Relaxed structures: P-3m1 MgI2(0001) on Pmmn CrSBr(001)

7 cells of MgI2(0001) on 6 of CrSBr(001), with [1-100] along [100]; the film is strained by −2.0% and −2.1% in the plane and +1.3% along its normal. The learned potential PET-MAD placed the film on the substrate, for up to three pairs of terminations. DFT then relaxed up to 6 Å on each side of the interface, with the rest of the substrate held and the rest of the film rigid, and the same atoms of each slab alone.

The interface (36 Br, 36 Cr, 42 I, 21 Mg and 36 S atoms), relaxed in r2SCAN+rVV10:
171
Lattice="-7.0506 0 0 -3.5253 -14.2378 0 0 0 56" pbc="T T F"
Br -7.051 -11.865 6.95
Br -3.525 -11.865 6.95
Br -7.051 -7.119 6.95
Br -3.525 -7.119 6.95
Br -7.05 -2.373 6.95
Br -3.525 -2.373 6.95
Cr -8.813 -11.865 8.727
Cr -5.288 -11.865 8.727
Cr -5.288 -7.119 8.727
Cr -1.763 -7.119 8.727
Cr -5.288 -2.373 8.727
Cr -1.763 -2.373 8.727
S -8.813 -9.492 9.132
S -5.288 -9.492 9.132
S -5.288 -4.746 9.132
S -1.763 -4.746 9.132
S -5.288 0 9.132
S -1.763 0 9.132
S -7.051 -11.865 10.34
S -3.525 -11.865 10.34
S -7.051 -7.119 10.34
S -3.525 -7.119 10.34
S -7.05 -2.373 10.34
S -3.525 -2.373 10.34
Cr -7.051 -9.492 10.744
Cr -3.525 -9.492 10.744
Cr -7.051 -4.746 10.744
Cr -3.525 -4.746 10.744
Cr -3.525 0 10.744
Cr 0 0 10.744
Br -8.813 -9.492 12.521
Br -5.288 -9.492 12.521
Br -5.288 -4.746 12.521
Br -1.763 -4.746 12.521
Br -5.288 0 12.521
Br -1.763 0 12.521
Br -7.051 -11.865 14.924
Br -3.525 -11.865 14.924
Br -7.051 -7.119 14.924
Br -3.525 -7.119 14.924
Br -7.05 -2.373 14.924
Br -3.525 -2.373 14.924
Cr -8.813 -11.865 16.701
Cr -5.288 -11.865 16.701
Cr -5.288 -7.119 16.701
Cr -1.763 -7.119 16.701
Cr -5.288 -2.373 16.701
Cr -1.763 -2.373 16.701
S -8.813 -9.492 17.105
S -5.288 -9.492 17.105
S -5.288 -4.746 17.105
S -1.763 -4.746 17.105
S -5.288 0 17.105
S -1.763 0 17.105
S -7.051 -11.865 18.313
S -3.525 -11.865 18.313
S -7.051 -7.119 18.313
S -3.525 -7.119 18.313
S -7.05 -2.373 18.313
S -3.525 -2.373 18.313
Cr -7.051 -9.492 18.718
Cr -3.525 -9.492 18.718
Cr -7.051 -4.746 18.718
Cr -3.525 -4.746 18.718
Cr -3.525 0 18.718
Cr 0 0 18.718
Br -8.813 -9.492 20.495
Br -5.288 -9.492 20.495
Br -5.288 -4.746 20.495
Br -1.763 -4.746 20.495
Br -5.288 0 20.495
Br -1.763 0 20.495
Br -7.051 -11.865 22.897
Br -3.525 -11.865 22.897
Br -7.051 -7.119 22.897
Br -3.525 -7.119 22.897
Br -7.05 -2.373 22.897
Br -3.525 -2.373 22.897
Cr -8.813 -11.865 24.675
Cr -5.288 -11.865 24.675
Cr -5.288 -7.119 24.675
Cr -1.763 -7.119 24.675
Cr -5.288 -2.373 24.675
Cr -1.763 -2.373 24.675
S -8.812 -9.492 25.083
S -5.29 -9.492 25.083
S -5.288 -4.746 25.082
S -1.762 -4.746 25.082
S -5.287 0 25.082
S -1.763 0 25.082
S -7.051 -11.865 26.287
S -3.525 -11.865 26.287
S -7.051 -7.119 26.287
S -3.525 -7.119 26.287
S -7.051 -2.373 26.287
S -3.525 -2.373 26.287
Cr -7.051 -9.492 26.697
Cr -3.526 -9.492 26.693
Cr -7.05 -4.747 26.695
Cr -3.525 -4.745 26.694
Cr -3.525 0.001 26.695
Cr 0 -0.001 26.693
Br -8.82 -9.492 28.477
Br -5.283 -9.492 28.477
Br -5.285 -4.747 28.477
Br -1.766 -4.746 28.476
Br -5.291 0 28.476
Br -1.76 0.001 28.476
I -3.536 -11.553 31.828
I -3.535 -7.478 31.83
I -3.542 -3.402 31.847
I -7.067 -1.392 31.845
I -7.067 -13.574 31.876
I -7.068 -9.517 31.892
I -7.067 -5.46 31.875
Mg -4.712 -13.58 33.542
Mg -4.708 -9.515 33.542
Mg -4.712 -5.451 33.544
Mg -1.197 -3.411 33.55
Mg -8.25 -11.553 33.564
Mg -8.248 -7.48 33.565
Mg -4.722 -1.383 33.551
I -9.425 -13.587 35.248
I -5.886 -11.55 35.247
I -2.374 -9.517 35.25
I -5.886 -7.482 35.249
I -2.374 -5.446 35.248
I -5.894 -3.416 35.242
I -2.368 -1.379 35.243
I -7.076 -13.584 38.799
I -3.55 -11.55 38.799
I -7.076 -9.516 38.799
I -3.551 -7.482 38.799
I -7.076 -5.448 38.799
I -3.55 -3.414 38.799
I -7.076 -1.38 38.799
Mg -4.726 -13.583 40.494
Mg -8.251 -11.549 40.494
Mg -4.726 -9.515 40.494
Mg -8.251 -7.481 40.494
Mg -4.726 -5.447 40.494
Mg -1.2 -3.413 40.494
Mg -4.726 -1.379 40.494
I -9.427 -13.583 42.187
I -5.902 -11.549 42.187
I -2.376 -9.515 42.187
I -5.902 -7.481 42.187
I -2.376 -5.447 42.187
I -5.902 -3.413 42.187
I -2.376 -1.379 42.187
I -7.08 -13.589 45.714
I -3.555 -11.555 45.714
I -7.08 -9.521 45.714
I -3.555 -7.487 45.714
I -7.08 -5.453 45.714
I -3.555 -3.419 45.714
I -7.08 -1.385 45.714
Mg -4.731 -13.59 47.401
Mg -8.256 -11.556 47.401
Mg -4.731 -9.522 47.401
Mg -8.256 -7.488 47.401
Mg -4.731 -5.454 47.401
Mg -1.206 -3.42 47.401
Mg -4.731 -1.386 47.401
I -9.431 -13.589 49.084
I -5.905 -11.555 49.084
I -2.38 -9.521 49.084
I -5.905 -7.487 49.084
I -2.38 -5.453 49.084
I -5.905 -3.419 49.084
I -2.38 -1.385 49.084

The strained slab of P-3m1 MgI2(0001) alone (42 I and 21 Mg atoms), relaxed in r2SCAN+rVV10:
63
Lattice="-7.0506 0 0 -3.5253 -14.2378 0 0 0 30.24" pbc="T T F"
I -7.077 -13.586 6.526
I -3.552 -11.552 6.526
I -7.077 -9.518 6.526
I -3.552 -7.484 6.526
I -7.077 -5.45 6.526
I -3.552 -3.416 6.526
I -7.077 -1.382 6.526
Mg -4.727 -13.584 8.213
Mg -8.252 -11.55 8.213
Mg -4.727 -9.516 8.213
Mg -8.252 -7.482 8.213
Mg -4.727 -5.448 8.213
Mg -1.202 -3.414 8.213
Mg -4.727 -1.38 8.213
I -9.428 -13.585 9.9
I -5.903 -11.551 9.9
I -2.377 -9.517 9.9
I -5.903 -7.483 9.9
I -2.377 -5.449 9.9
I -5.903 -3.415 9.9
I -2.378 -1.381 9.9
I -7.078 -13.584 13.429
I -3.552 -11.55 13.429
I -7.078 -9.516 13.429
I -3.553 -7.482 13.429
I -7.078 -5.448 13.429
I -3.552 -3.414 13.429
I -7.078 -1.38 13.429
Mg -4.728 -13.583 15.124
Mg -8.253 -11.549 15.124
Mg -4.728 -9.515 15.124
Mg -8.253 -7.481 15.124
Mg -4.728 -5.447 15.124
Mg -1.202 -3.413 15.124
Mg -4.728 -1.379 15.124
I -9.429 -13.583 16.816
I -5.904 -11.549 16.816
I -2.378 -9.515 16.816
I -5.904 -7.481 16.816
I -2.378 -5.447 16.816
I -5.904 -3.413 16.816
I -2.378 -1.379 16.816
I -7.082 -13.589 20.343
I -3.557 -11.555 20.343
I -7.082 -9.521 20.343
I -3.557 -7.487 20.343
I -7.082 -5.453 20.343
I -3.557 -3.419 20.343
I -7.082 -1.385 20.343
Mg -4.733 -13.59 22.031
Mg -8.258 -11.556 22.031
Mg -4.733 -9.522 22.031
Mg -8.258 -7.488 22.031
Mg -4.733 -5.454 22.031
Mg -1.208 -3.42 22.031
Mg -4.733 -1.386 22.031
I -9.432 -13.589 23.714
I -5.907 -11.555 23.714
I -2.382 -9.521 23.714
I -5.907 -7.487 23.714
I -2.382 -5.453 23.714
I -5.907 -3.419 23.714
I -2.382 -1.385 23.714
